Relaxed structures from a DFT study of these cases:
- a 2-atom W cluster on bare wurtzite ZnO(10-10)
- a single W adatom on bare wurtzite ZnO(10-10)
- a 3-atom W cluster on bare wurtzite ZnO(10-10)
- a 4-atom W cluster on bare wurtzite ZnO(10-10)
- a 5-atom W cluster on bare wurtzite ZnO(10-10)
- a 6-atom W cluster on bare wurtzite ZnO(10-10)

They can include metastable forms and reference structures, such as a clean host or a free molecule. Learned potentials proposed many of the starting structures, and made any amorphous part.

A slab (O64W5Zn64, net moment 2 μB), relaxed in r2SCAN+rVV10 with the first 64 atoms held:
133
Lattice="12.9027 0 0 0 10.3924 0 0 0 27.8" pbc="T T F"
O 1.607 1.972 2
O 4.833 1.972 2
O 8.059 1.972 2
O 11.284 1.972 2
O 1.607 7.168 2
O 4.833 7.168 2
O 8.059 7.168 2
O 11.284 7.168 2
Zn 1.607 0.163 2.344
Zn 4.833 0.163 2.344
Zn 8.059 0.163 2.344
Zn 11.284 0.163 2.344
Zn 1.607 5.359 2.344
Zn 4.833 5.359 2.344
Zn 8.059 5.359 2.344
Zn 11.284 5.359 2.344
Zn 3.22 2.578 2.815
Zn 6.446 2.578 2.815
Zn 9.671 2.578 2.815
Zn 12.897 2.578 2.815
Zn 3.22 7.774 2.815
Zn 6.446 7.774 2.815
Zn 9.671 7.774 2.815
Zn 12.897 7.774 2.815
O 3.22 4.541 2.964
O 6.446 4.541 2.964
O 9.671 4.541 2.964
O 12.897 4.541 2.964
O 3.22 9.737 2.964
O 6.446 9.737 2.964
O 9.671 9.737 2.964
O 12.897 9.737 2.964
O 3.22 1.941 4.765
O 6.446 1.941 4.765
O 9.671 1.941 4.765
O 12.897 1.941 4.765
O 3.22 7.137 4.765
O 6.446 7.137 4.765
O 9.671 7.137 4.765
O 12.897 7.137 4.765
Zn 3.22 5.179 4.878
Zn 6.446 5.179 4.878
Zn 9.671 5.179 4.878
Zn 12.897 5.179 4.878
Zn 3.22 10.376 4.878
Zn 6.446 10.376 4.878
Zn 9.671 10.376 4.878
Zn 12.897 10.376 4.878
Zn 1.607 2.556 5.675
Zn 4.833 2.556 5.675
Zn 8.059 2.556 5.675
Zn 11.284 2.556 5.675
Zn 1.607 7.752 5.675
Zn 4.833 7.752 5.675
Zn 8.059 7.752 5.675
Zn 11.284 7.752 5.675
O 1.607 4.53 5.758
O 4.833 4.53 5.758
O 8.059 4.53 5.758
O 11.284 4.53 5.758
O 1.607 9.726 5.758
O 4.833 9.726 5.758
O 8.059 9.726 5.758
O 11.284 9.726 5.758
O 4.803 7.147 7.545
O 8.088 7.147 7.546
Zn 4.786 0.002 7.592
Zn 8.105 0.002 7.592
O 1.637 1.948 7.61
O 11.254 1.948 7.61
O 4.828 1.954 7.568
O 8.063 1.954 7.568
Zn 1.567 5.178 7.613
Zn 4.776 5.181 7.588
Zn 8.115 5.181 7.588
Zn 11.324 5.178 7.614
O 1.629 7.163 7.599
O 11.262 7.163 7.599
Zn 1.613 10.364 7.657
Zn 11.278 10.363 7.657
O 6.446 4.535 8.345
Zn 6.446 7.784 8.398
O 6.445 9.747 8.438
Zn 6.446 2.594 8.495
Zn 12.897 2.575 8.481
O 3.182 4.526 8.489
O 9.709 4.526 8.49
Zn 3.259 7.808 8.518
Zn 9.632 7.807 8.52
Zn 12.896 7.786 8.473
Zn 3.272 2.554 8.58
Zn 9.619 2.554 8.58
O 12.897 4.548 8.582
O 3.246 9.772 8.629
O 9.645 9.772 8.629
O 12.897 9.751 8.584
Zn 6.444 5.258 10.114
Zn 6.444 0.087 10.167
O 6.445 7.186 10.213
O 6.446 1.964 10.346
Zn 3.054 5.22 10.312
Zn 9.836 5.219 10.315
O 12.897 1.968 10.428
O 12.896 7.127 10.403
O 3.279 7.183 10.436
O 9.611 7.182 10.437
O 3.363 1.937 10.517
O 9.528 1.937 10.518
Zn 12.897 5.139 10.543
Zn 3.231 10.376 10.545
Zn 9.66 10.376 10.544
Zn 12.897 10.385 10.537
O 4.778 4.538 10.929
O 8.111 4.538 10.929
Zn 1.681 2.698 11.044
Zn 11.21 2.698 11.044
Zn 1.616 7.943 11.02
Zn 11.274 7.942 11.022
O 1.623 4.539 11.343
O 11.269 4.539 11.343
O 1.625 9.763 11.35
O 11.266 9.763 11.35
Zn 4.89 7.482 11.518
Zn 8 7.486 11.518
O 4.926 9.757 11.508
O 7.966 9.753 11.507
Zn 4.984 2.468 11.657
Zn 7.908 2.47 11.658
W 6.446 9.388 12.589
W 5.236 4.958 12.766
W 7.644 4.964 12.762
W 6.441 7.222 13.685
W 6.448 3.244 13.875

A slab (O64W5Zn64, net moment 4 μB), relaxed in r2SCAN+rVV10 with the first 64 atoms held:
133
Lattice="12.9027 0 0 0 10.3924 0 0 0 27.8" pbc="T T F"
O 1.607 1.972 2
O 4.833 1.972 2
O 8.059 1.972 2
O 11.284 1.972 2
O 1.607 7.168 2
O 4.833 7.168 2
O 8.059 7.168 2
O 11.284 7.168 2
Zn 1.607 0.163 2.344
Zn 4.833 0.163 2.344
Zn 8.059 0.163 2.344
Zn 11.284 0.163 2.344
Zn 1.607 5.359 2.344
Zn 4.833 5.359 2.344
Zn 8.059 5.359 2.344
Zn 11.284 5.359 2.344
Zn 3.22 2.578 2.815
Zn 6.446 2.578 2.815
Zn 9.671 2.578 2.815
Zn 12.897 2.578 2.815
Zn 3.22 7.774 2.815
Zn 6.446 7.774 2.815
Zn 9.671 7.774 2.815
Zn 12.897 7.774 2.815
O 3.22 4.541 2.964
O 6.446 4.541 2.964
O 9.671 4.541 2.964
O 12.897 4.541 2.964
O 3.22 9.737 2.964
O 6.446 9.737 2.964
O 9.671 9.737 2.964
O 12.897 9.737 2.964
O 3.22 1.941 4.765
O 6.446 1.941 4.765
O 9.671 1.941 4.765
O 12.897 1.941 4.765
O 3.22 7.137 4.765
O 6.446 7.137 4.765
O 9.671 7.137 4.765
O 12.897 7.137 4.765
Zn 3.22 5.179 4.878
Zn 6.446 5.179 4.878
Zn 9.671 5.179 4.878
Zn 12.897 5.179 4.878
Zn 3.22 10.376 4.878
Zn 6.446 10.376 4.878
Zn 9.671 10.376 4.878
Zn 12.897 10.376 4.878
Zn 1.607 2.556 5.675
Zn 4.833 2.556 5.675
Zn 8.059 2.556 5.675
Zn 11.284 2.556 5.675
Zn 1.607 7.752 5.675
Zn 4.833 7.752 5.675
Zn 8.059 7.752 5.675
Zn 11.284 7.752 5.675
O 1.607 4.53 5.758
O 4.833 4.53 5.758
O 8.059 4.53 5.758
O 11.284 4.53 5.758
O 1.607 9.726 5.758
O 4.833 9.726 5.758
O 8.059 9.726 5.758
O 11.284 9.726 5.758
O 8.039 1.923 7.543
O 1.611 1.935 7.578
O 11.283 1.949 7.567
O 4.863 1.958 7.584
Zn 1.614 5.167 7.649
Zn 8.026 5.194 7.603
Zn 11.309 5.173 7.614
O 1.575 7.146 7.587
O 4.836 7.13 7.574
O 11.272 7.136 7.553
O 8.057 7.152 7.55
Zn 1.611 10.346 7.642
Zn 4.802 10.374 7.621
Zn 8.037 10.351 7.613
Zn 11.323 10.375 7.601
Zn 4.85 5.152 7.658
O 9.658 4.514 8.444
Zn 3.237 2.578 8.463
Zn 6.494 2.594 8.524
Zn 9.631 2.553 8.457
Zn 12.892 2.58 8.462
Zn 3.214 7.768 8.458
Zn 6.466 7.755 8.497
Zn 9.666 7.782 8.486
Zn 12.842 7.765 8.513
O 6.421 9.726 8.502
O 9.694 9.747 8.468
O 3.226 4.542 8.57
O 12.893 4.54 8.568
O 6.477 4.562 8.608
O 3.216 9.736 8.572
O 12.893 9.74 8.576
Zn 9.745 0.048 10.271
Zn 6.319 0.059 10.336
Zn 9.66 5.124 10.258
O 9.615 7.103 10.299
O 3.238 1.929 10.39
O 12.873 1.946 10.397
O 6.527 1.998 10.418
O 9.626 1.989 10.35
O 3.204 7.144 10.387
O 6.471 7.094 10.374
O 12.798 7.136 10.409
Zn 6.502 5.118 10.548
Zn 3.248 5.171 10.523
Zn 12.894 5.156 10.5
Zn 3.211 10.343 10.531
Zn 0.054 10.36 10.467
Zn 4.874 2.733 11.024
Zn 11.233 2.747 11.028
Zn 1.617 2.752 10.976
Zn 1.544 7.896 10.999
Zn 4.864 7.915 10.985
O 8.035 9.677 10.97
O 1.607 4.567 11.322
O 4.864 4.559 11.349
O 11.208 4.598 11.322
O 4.853 9.741 11.316
Zn 8.033 7.692 11.423
O 1.601 9.719 11.355
O 11.29 9.858 11.356
O 8.184 4.523 11.524
Zn 11.177 7.314 11.525
Zn 8.108 2.364 11.745
W 8.298 10.089 12.841
W 8.944 5.724 12.972
W 10.527 9.507 13.095
W 10.678 7.204 14.075
W 8.434 7.899 14.121

A slab (O64W5Zn64), relaxed in r2SCAN+rVV10 with the first 64 atoms held:
133
Lattice="12.9027 0 0 0 10.3924 0 0 0 27.8" pbc="T T F"
O 1.607 1.972 2
O 4.833 1.972 2
O 8.059 1.972 2
O 11.284 1.972 2
O 1.607 7.168 2
O 4.833 7.168 2
O 8.059 7.168 2
O 11.284 7.168 2
Zn 1.607 0.163 2.344
Zn 4.833 0.163 2.344
Zn 8.059 0.163 2.344
Zn 11.284 0.163 2.344
Zn 1.607 5.359 2.344
Zn 4.833 5.359 2.344
Zn 8.059 5.359 2.344
Zn 11.284 5.359 2.344
Zn 3.22 2.578 2.815
Zn 6.446 2.578 2.815
Zn 9.671 2.578 2.815
Zn 12.897 2.578 2.815
Zn 3.22 7.774 2.815
Zn 6.446 7.774 2.815
Zn 9.671 7.774 2.815
Zn 12.897 7.774 2.815
O 3.22 4.541 2.964
O 6.446 4.541 2.964
O 9.671 4.541 2.964
O 12.897 4.541 2.964
O 3.22 9.737 2.964
O 6.446 9.737 2.964
O 9.671 9.737 2.964
O 12.897 9.737 2.964
O 3.22 1.941 4.765
O 6.446 1.941 4.765
O 9.671 1.941 4.765
O 12.897 1.941 4.765
O 3.22 7.137 4.765
O 6.446 7.137 4.765
O 9.671 7.137 4.765
O 12.897 7.137 4.765
Zn 3.22 5.179 4.878
Zn 6.446 5.179 4.878
Zn 9.671 5.179 4.878
Zn 12.897 5.179 4.878
Zn 3.22 10.376 4.878
Zn 6.446 10.376 4.878
Zn 9.671 10.376 4.878
Zn 12.897 10.376 4.878
Zn 1.607 2.556 5.675
Zn 4.833 2.556 5.675
Zn 8.059 2.556 5.675
Zn 11.284 2.556 5.675
Zn 1.607 7.752 5.675
Zn 4.833 7.752 5.675
Zn 8.059 7.752 5.675
Zn 11.284 7.752 5.675
O 1.607 4.53 5.758
O 4.833 4.53 5.758
O 8.059 4.53 5.758
O 11.284 4.53 5.758
O 1.607 9.726 5.758
O 4.833 9.726 5.758
O 8.059 9.726 5.758
O 11.284 9.726 5.758
O 8.035 1.929 7.54
O 11.316 1.914 7.521
O 1.611 1.915 7.557
O 4.809 1.912 7.555
Zn 8.017 5.199 7.602
Zn 11.324 5.197 7.605
O 1.607 7.117 7.579
O 4.838 7.117 7.584
O 8.056 7.164 7.582
O 11.283 7.163 7.583
Zn 1.61 10.333 7.641
Zn 4.827 10.328 7.64
Zn 11.292 10.344 7.628
Zn 8.06 10.353 7.626
Zn 1.613 5.137 7.657
Zn 4.827 5.139 7.661
Zn 9.693 2.681 8.246
Zn 6.416 2.614 8.366
Zn 12.901 2.611 8.401
Zn 3.207 2.542 8.47
O 9.664 4.631 8.507
Zn 0.005 7.735 8.487
Zn 6.438 7.742 8.489
Zn 3.219 7.762 8.464
Zn 9.669 7.769 8.468
O 3.221 4.51 8.604
O 6.476 4.564 8.643
O 12.874 4.568 8.624
O 3.221 9.727 8.602
O 6.469 9.714 8.597
O 9.672 9.733 8.63
O 12.88 9.705 8.596
O 9.712 2.034 10.065
O 0.042 1.938 10.268
O 6.348 1.935 10.264
Zn 9.7 5.249 10.35
Zn 0.128 0.001 10.44
Zn 9.696 0.112 10.4
O 3.211 1.912 10.409
O 3.217 7.102 10.388
O 12.855 7.108 10.44
Zn 6.315 10.379 10.443
Zn 3.203 5.141 10.544
O 6.504 7.125 10.453
O 9.655 7.231 10.457
Zn 6.516 5.15 10.586
Zn 12.812 5.12 10.581
Zn 3.223 10.333 10.556
Zn 8.012 2.584 10.844
Zn 1.603 2.752 11.025
Zn 4.793 2.787 11.011
Zn 1.606 7.89 11.039
Zn 4.827 7.879 11.041
Zn 11.341 2.578 11.125
Zn 11.299 7.942 11.109
Zn 8.042 8.022 11.103
O 1.559 4.566 11.398
O 4.872 4.593 11.379
O 1.608 9.709 11.402
O 4.837 9.701 11.403
O 8.247 4.477 11.505
O 11.112 4.498 11.467
O 11.373 9.814 11.548
O 8.001 9.884 11.577
W 9.423 3.393 12.874
W 10.824 0.738 12.977
W 8.515 0.925 12.955
W 11.522 2.777 14.027
W 9.383 2.194 14.925

A slab (O64W5Zn64), relaxed in r2SCAN+rVV10 with the first 64 atoms held:
133
Lattice="12.9027 0 0 0 10.3924 0 0 0 27.8" pbc="T T F"
O 1.607 1.972 2
O 4.833 1.972 2
O 8.059 1.972 2
O 11.284 1.972 2
O 1.607 7.168 2
O 4.833 7.168 2
O 8.059 7.168 2
O 11.284 7.168 2
Zn 1.607 0.163 2.344
Zn 4.833 0.163 2.344
Zn 8.059 0.163 2.344
Zn 11.284 0.163 2.344
Zn 1.607 5.359 2.344
Zn 4.833 5.359 2.344
Zn 8.059 5.359 2.344
Zn 11.284 5.359 2.344
Zn 3.22 2.578 2.815
Zn 6.446 2.578 2.815
Zn 9.671 2.578 2.815
Zn 12.897 2.578 2.815
Zn 3.22 7.774 2.815
Zn 6.446 7.774 2.815
Zn 9.671 7.774 2.815
Zn 12.897 7.774 2.815
O 3.22 4.541 2.964
O 6.446 4.541 2.964
O 9.671 4.541 2.964
O 12.897 4.541 2.964
O 3.22 9.737 2.964
O 6.446 9.737 2.964
O 9.671 9.737 2.964
O 12.897 9.737 2.964
O 3.22 1.941 4.765
O 6.446 1.941 4.765
O 9.671 1.941 4.765
O 12.897 1.941 4.765
O 3.22 7.137 4.765
O 6.446 7.137 4.765
O 9.671 7.137 4.765
O 12.897 7.137 4.765
Zn 3.22 5.179 4.878
Zn 6.446 5.179 4.878
Zn 9.671 5.179 4.878
Zn 12.897 5.179 4.878
Zn 3.22 10.376 4.878
Zn 6.446 10.376 4.878
Zn 9.671 10.376 4.878
Zn 12.897 10.376 4.878
Zn 1.607 2.556 5.675
Zn 4.833 2.556 5.675
Zn 8.059 2.556 5.675
Zn 11.284 2.556 5.675
Zn 1.607 7.752 5.675
Zn 4.833 7.752 5.675
Zn 8.059 7.752 5.675
Zn 11.284 7.752 5.675
O 1.607 4.53 5.758
O 4.833 4.53 5.758
O 8.059 4.53 5.758
O 11.284 4.53 5.758
O 1.607 9.726 5.758
O 4.833 9.726 5.758
O 8.059 9.726 5.758
O 11.284 9.726 5.758
O 8.067 7.113 7.54
O 11.285 7.117 7.543
O 1.638 1.939 7.557
O 4.799 1.939 7.557
O 8.036 1.941 7.571
O 11.301 1.936 7.567
Zn 11.289 5.135 7.649
Zn 1.598 5.156 7.631
Zn 4.839 5.159 7.63
O 1.652 7.136 7.565
O 4.801 7.138 7.564
Zn 1.605 10.374 7.613
Zn 4.825 10.373 7.617
Zn 8.06 10.365 7.643
Zn 11.291 10.361 7.649
Zn 8.049 5.131 7.653
Zn 9.671 2.566 8.443
Zn 0.01 7.774 8.373
Zn 6.445 7.766 8.377
Zn 9.674 7.763 8.416
Zn 0.037 2.568 8.48
Zn 3.219 2.601 8.538
Zn 6.396 2.581 8.477
O 0.003 4.529 8.546
O 9.671 4.525 8.547
O 3.219 4.57 8.537
O 3.213 9.703 8.546
O 6.426 9.734 8.542
O 6.429 4.54 8.56
Zn 3.227 7.715 8.565
O 0.018 9.736 8.561
O 9.672 9.724 8.551
O 12.887 7.098 10.241
O 0.033 1.908 10.346
O 6.48 7.102 10.256
O 9.677 7.104 10.331
Zn 3.172 10.387 10.345
O 6.389 1.932 10.351
O 9.669 1.935 10.367
O 3.214 1.968 10.389
Zn 0.043 5.126 10.499
Zn 3.207 5.053 10.461
Zn 6.374 5.131 10.523
Zn 9.666 5.127 10.502
O 3.252 7.121 10.513
Zn 0.105 10.353 10.499
Zn 6.372 10.385 10.457
Zn 9.679 10.37 10.501
Zn 8.075 7.937 10.916
Zn 11.289 7.931 10.894
Zn 8.017 2.725 10.955
Zn 11.325 2.721 10.958
Zn 5.145 8.198 11.016
Zn 1.327 8.12 11.105
O 8.031 4.543 11.288
O 11.3 4.542 11.295
O 11.334 9.742 11.261
O 8.011 9.755 11.253
Zn 1.597 2.627 11.423
Zn 4.82 2.631 11.437
O 1.62 4.515 11.366
O 4.79 4.533 11.4
W 3.324 7.337 12.659
W 4.436 10.024 12.67
W 1.964 10.089 12.714
O 5.072 1.302 12.905
O 1.313 1.36 12.926
W 1.334 7.944 13.818
W 3.61 8.59 14.574

A slab (O64W5Zn64, net moment 1.9 μB), relaxed in PBEsol with the first 64 atoms held:
133
Lattice="12.9027 0 0 0 10.3924 0 0 0 27.8" pbc="T T F"
O 1.607 1.972 2
O 4.833 1.972 2
O 8.059 1.972 2
O 11.284 1.972 2
O 1.607 7.168 2
O 4.833 7.168 2
O 8.059 7.168 2
O 11.284 7.168 2
Zn 1.607 0.163 2.344
Zn 4.833 0.163 2.344
Zn 8.059 0.163 2.344
Zn 11.284 0.163 2.344
Zn 1.607 5.359 2.344
Zn 4.833 5.359 2.344
Zn 8.059 5.359 2.344
Zn 11.284 5.359 2.344
Zn 3.22 2.578 2.815
Zn 6.446 2.578 2.815
Zn 9.671 2.578 2.815
Zn 12.897 2.578 2.815
Zn 3.22 7.774 2.815
Zn 6.446 7.774 2.815
Zn 9.671 7.774 2.815
Zn 12.897 7.774 2.815
O 3.22 4.541 2.964
O 6.446 4.541 2.964
O 9.671 4.541 2.964
O 12.897 4.541 2.964
O 3.22 9.737 2.964
O 6.446 9.737 2.964
O 9.671 9.737 2.964
O 12.897 9.737 2.964
O 3.22 1.941 4.765
O 6.446 1.941 4.765
O 9.671 1.941 4.765
O 12.897 1.941 4.765
O 3.22 7.137 4.765
O 6.446 7.137 4.765
O 9.671 7.137 4.765
O 12.897 7.137 4.765
Zn 3.22 5.179 4.878
Zn 6.446 5.179 4.878
Zn 9.671 5.179 4.878
Zn 12.897 5.179 4.878
Zn 3.22 10.376 4.878
Zn 6.446 10.376 4.878
Zn 9.671 10.376 4.878
Zn 12.897 10.376 4.878
Zn 1.607 2.556 5.675
Zn 4.833 2.556 5.675
Zn 8.059 2.556 5.675
Zn 11.284 2.556 5.675
Zn 1.607 7.752 5.675
Zn 4.833 7.752 5.675
Zn 8.059 7.752 5.675
Zn 11.284 7.752 5.675
O 1.607 4.53 5.758
O 4.833 4.53 5.758
O 8.059 4.53 5.758
O 11.284 4.53 5.758
O 1.607 9.726 5.758
O 4.833 9.726 5.758
O 8.059 9.726 5.758
O 11.284 9.726 5.758
O 4.779 7.135 7.539
O 8.112 7.135 7.539
O 1.639 1.945 7.616
O 4.813 1.945 7.574
O 8.078 1.945 7.574
O 11.252 1.945 7.616
Zn 1.564 5.185 7.612
Zn 4.775 5.168 7.592
Zn 8.116 5.168 7.592
Zn 11.328 5.185 7.612
O 1.63 7.172 7.608
O 11.261 7.172 7.608
Zn 4.761 10.388 7.599
Zn 8.13 10.387 7.599
Zn 1.627 10.36 7.678
Zn 11.265 10.36 7.678
O 6.446 4.468 8.318
Zn 6.446 7.769 8.336
O 6.446 9.729 8.4
Zn 6.446 2.526 8.501
Zn 12.897 2.576 8.483
O 3.174 4.525 8.495
O 9.717 4.525 8.494
Zn 3.256 7.828 8.527
Zn 9.636 7.828 8.527
Zn 12.897 7.797 8.479
Zn 3.265 2.549 8.598
Zn 9.626 2.549 8.599
O 12.897 4.552 8.592
O 12.897 9.762 8.598
O 3.259 9.791 8.714
O 9.633 9.791 8.715
Zn 6.446 5.166 10.087
O 6.445 7.075 10.109
Zn 6.446 10.357 10.17
Zn 3.03 5.252 10.301
Zn 9.861 5.252 10.301
O 6.446 1.865 10.359
O 12.897 1.982 10.441
O 12.897 7.139 10.414
O 3.296 7.207 10.455
O 9.596 7.207 10.454
Zn 12.897 0.005 10.552
O 3.36 1.958 10.552
O 9.532 1.958 10.552
Zn 12.897 5.156 10.551
Zn 3.252 0.006 10.679
Zn 9.639 0.006 10.68
O 4.745 4.498 10.897
O 8.146 4.497 10.896
Zn 1.676 2.738 11.033
Zn 11.216 2.739 11.033
Zn 1.618 7.971 11.014
Zn 11.274 7.971 11.014
O 1.623 4.574 11.371
O 11.268 4.574 11.371
Zn 4.968 7.501 11.439
Zn 7.923 7.501 11.438
O 1.608 9.777 11.396
O 11.283 9.776 11.397
Zn 5.001 2.455 11.664
Zn 7.891 2.454 11.664
O 4.768 10.048 12.03
O 8.125 10.052 12.034
W 6.446 9.438 12.527
W 5.231 5.004 12.691
W 7.661 5.003 12.691
W 6.447 7.173 13.619
W 6.446 3.344 13.871

A slab (O64W5Zn64, net moment 1.9 μB), relaxed in rev-vdW-DF2 with the first 64 atoms held:
133
Lattice="12.9027 0 0 0 10.3924 0 0 0 27.8" pbc="T T F"
O 1.607 1.972 2
O 4.833 1.972 2
O 8.059 1.972 2
O 11.284 1.972 2
O 1.607 7.168 2
O 4.833 7.168 2
O 8.059 7.168 2
O 11.284 7.168 2
Zn 1.607 0.163 2.344
Zn 4.833 0.163 2.344
Zn 8.059 0.163 2.344
Zn 11.284 0.163 2.344
Zn 1.607 5.359 2.344
Zn 4.833 5.359 2.344
Zn 8.059 5.359 2.344
Zn 11.284 5.359 2.344
Zn 3.22 2.578 2.815
Zn 6.446 2.578 2.815
Zn 9.671 2.578 2.815
Zn 12.897 2.578 2.815
Zn 3.22 7.774 2.815
Zn 6.446 7.774 2.815
Zn 9.671 7.774 2.815
Zn 12.897 7.774 2.815
O 3.22 4.541 2.964
O 6.446 4.541 2.964
O 9.671 4.541 2.964
O 12.897 4.541 2.964
O 3.22 9.737 2.964
O 6.446 9.737 2.964
O 9.671 9.737 2.964
O 12.897 9.737 2.964
O 3.22 1.941 4.765
O 6.446 1.941 4.765
O 9.671 1.941 4.765
O 12.897 1.941 4.765
O 3.22 7.137 4.765
O 6.446 7.137 4.765
O 9.671 7.137 4.765
O 12.897 7.137 4.765
Zn 3.22 5.179 4.878
Zn 6.446 5.179 4.878
Zn 9.671 5.179 4.878
Zn 12.897 5.179 4.878
Zn 3.22 10.376 4.878
Zn 6.446 10.376 4.878
Zn 9.671 10.376 4.878
Zn 12.897 10.376 4.878
Zn 1.607 2.556 5.675
Zn 4.833 2.556 5.675
Zn 8.059 2.556 5.675
Zn 11.284 2.556 5.675
Zn 1.607 7.752 5.675
Zn 4.833 7.752 5.675
Zn 8.059 7.752 5.675
Zn 11.284 7.752 5.675
O 1.607 4.53 5.758
O 4.833 4.53 5.758
O 8.059 4.53 5.758
O 11.284 4.53 5.758
O 1.607 9.726 5.758
O 4.833 9.726 5.758
O 8.059 9.726 5.758
O 11.284 9.726 5.758
O 1.637 1.945 7.64
O 4.81 1.943 7.593
O 8.081 1.943 7.593
O 11.254 1.945 7.64
Zn 1.567 5.173 7.643
Zn 4.77 5.153 7.612
Zn 8.121 5.153 7.612
Zn 11.324 5.173 7.643
O 4.774 7.131 7.557
O 8.117 7.131 7.557
O 1.63 7.172 7.63
O 11.262 7.172 7.63
Zn 4.754 10.376 7.622
Zn 8.138 10.376 7.622
Zn 1.625 10.349 7.71
Zn 11.266 10.349 7.711
O 6.446 4.446 8.346
Zn 6.446 7.743 8.384
O 6.446 9.719 8.423
Zn 12.897 2.566 8.545
Zn 12.897 7.78 8.544
Zn 6.446 2.493 8.566
O 3.179 4.523 8.564
O 9.713 4.523 8.564
Zn 3.256 7.816 8.588
Zn 9.635 7.817 8.588
Zn 3.266 2.532 8.655
Zn 9.625 2.532 8.655
O 12.897 4.555 8.659
O 12.897 9.76 8.665
O 3.261 9.793 8.785
O 9.63 9.794 8.786
Zn 6.446 5.146 10.122
O 6.445 7.065 10.178
Zn 6.447 10.27 10.231
O 6.446 1.816 10.426
Zn 3.06 5.229 10.393
Zn 9.832 5.229 10.393
O 12.897 1.98 10.525
O 12.897 7.142 10.497
O 3.304 7.205 10.527
O 9.588 7.204 10.526
O 3.362 1.965 10.628
O 9.53 1.965 10.628
Zn 12.897 5.15 10.642
Zn 12.897 10.381 10.641
Zn 3.252 0.006 10.781
Zn 9.64 0.006 10.783
O 4.79 4.517 11.038
O 8.101 4.517 11.037
Zn 1.674 2.728 11.181
Zn 11.217 2.728 11.182
Zn 1.628 7.938 11.169
Zn 11.264 7.937 11.169
O 1.636 4.583 11.492
O 11.255 4.583 11.492
Zn 4.982 7.504 11.541
Zn 7.909 7.505 11.54
O 1.612 9.765 11.523
O 11.279 9.765 11.523
Zn 5.015 2.388 11.787
Zn 7.877 2.386 11.788
O 4.764 10.196 12.268
O 8.128 10.202 12.275
W 6.447 9.514 12.649
W 5.242 4.968 12.866
W 7.651 4.968 12.866
W 6.447 7.174 13.737
W 6.446 3.258 14.045

A slab (O64W5Zn64), relaxed in PBEsol with the first 64 atoms held:
133
Lattice="12.9027 0 0 0 10.3924 0 0 0 27.8" pbc="T T F"
O 1.607 1.972 2
O 4.833 1.972 2
O 8.059 1.972 2
O 11.284 1.972 2
O 1.607 7.168 2
O 4.833 7.168 2
O 8.059 7.168 2
O 11.284 7.168 2
Zn 1.607 0.163 2.344
Zn 4.833 0.163 2.344
Zn 8.059 0.163 2.344
Zn 11.284 0.163 2.344
Zn 1.607 5.359 2.344
Zn 4.833 5.359 2.344
Zn 8.059 5.359 2.344
Zn 11.284 5.359 2.344
Zn 3.22 2.578 2.815
Zn 6.446 2.578 2.815
Zn 9.671 2.578 2.815
Zn 12.897 2.578 2.815
Zn 3.22 7.774 2.815
Zn 6.446 7.774 2.815
Zn 9.671 7.774 2.815
Zn 12.897 7.774 2.815
O 3.22 4.541 2.964
O 6.446 4.541 2.964
O 9.671 4.541 2.964
O 12.897 4.541 2.964
O 3.22 9.737 2.964
O 6.446 9.737 2.964
O 9.671 9.737 2.964
O 12.897 9.737 2.964
O 3.22 1.941 4.765
O 6.446 1.941 4.765
O 9.671 1.941 4.765
O 12.897 1.941 4.765
O 3.22 7.137 4.765
O 6.446 7.137 4.765
O 9.671 7.137 4.765
O 12.897 7.137 4.765
Zn 3.22 5.179 4.878
Zn 6.446 5.179 4.878
Zn 9.671 5.179 4.878
Zn 12.897 5.179 4.878
Zn 3.22 10.376 4.878
Zn 6.446 10.376 4.878
Zn 9.671 10.376 4.878
Zn 12.897 10.376 4.878
Zn 1.607 2.556 5.675
Zn 4.833 2.556 5.675
Zn 8.059 2.556 5.675
Zn 11.284 2.556 5.675
Zn 1.607 7.752 5.675
Zn 4.833 7.752 5.675
Zn 8.059 7.752 5.675
Zn 11.284 7.752 5.675
O 1.607 4.53 5.758
O 4.833 4.53 5.758
O 8.059 4.53 5.758
O 11.284 4.53 5.758
O 1.607 9.726 5.758
O 4.833 9.726 5.758
O 8.059 9.726 5.758
O 11.284 9.726 5.758
O 8.036 1.925 7.543
O 11.312 1.914 7.527
O 1.61 1.914 7.56
O 4.81 1.911 7.558
Zn 8.018 5.201 7.603
Zn 11.324 5.198 7.607
O 1.606 7.114 7.583
O 4.839 7.115 7.588
O 8.058 7.169 7.589
O 11.281 7.167 7.591
Zn 1.611 10.331 7.642
Zn 4.828 10.327 7.642
Zn 8.064 10.35 7.633
Zn 11.29 10.343 7.634
Zn 1.61 5.133 7.66
Zn 4.826 5.137 7.662
Zn 9.688 2.684 8.253
Zn 6.419 2.614 8.371
Zn 12.9 2.61 8.405
Zn 3.208 2.545 8.47
O 9.665 4.636 8.517
Zn 0.006 7.735 8.493
Zn 6.437 7.743 8.495
Zn 3.219 7.759 8.47
Zn 9.669 7.777 8.481
O 3.22 4.512 8.616
O 12.871 4.567 8.639
O 3.221 9.725 8.61
O 6.469 9.715 8.61
O 12.881 9.706 8.608
O 6.477 4.565 8.652
O 9.674 9.744 8.671
O 9.705 2.063 10.082
O 0.049 1.933 10.277
O 6.335 1.934 10.271
Zn 9.699 0.14 10.438
O 3.209 1.904 10.414
Zn 9.702 5.232 10.363
O 3.218 7.095 10.4
O 6.498 7.116 10.466
O 12.86 7.096 10.456
O 9.653 7.218 10.476
Zn 0.15 10.39 10.452
Zn 6.298 10.378 10.456
Zn 3.203 5.138 10.561
Zn 6.504 5.144 10.592
Zn 12.812 5.11 10.598
Zn 3.224 10.328 10.564
Zn 7.99 2.572 10.879
Zn 1.61 2.769 11.007
Zn 4.779 2.803 10.999
Zn 1.609 7.902 11.03
Zn 4.825 7.894 11.034
Zn 11.352 2.568 11.144
Zn 11.299 7.949 11.082
Zn 8.039 8.025 11.088
O 1.559 4.57 11.428
O 4.87 4.596 11.415
O 1.62 9.71 11.432
O 4.831 9.705 11.436
O 8.249 4.479 11.546
O 11.103 4.488 11.512
O 11.422 9.789 11.6
O 7.964 9.86 11.628
W 8.515 0.909 12.943
W 9.426 3.384 12.864
W 10.829 0.726 12.963
W 11.51 2.77 14.035
W 9.385 2.172 14.921
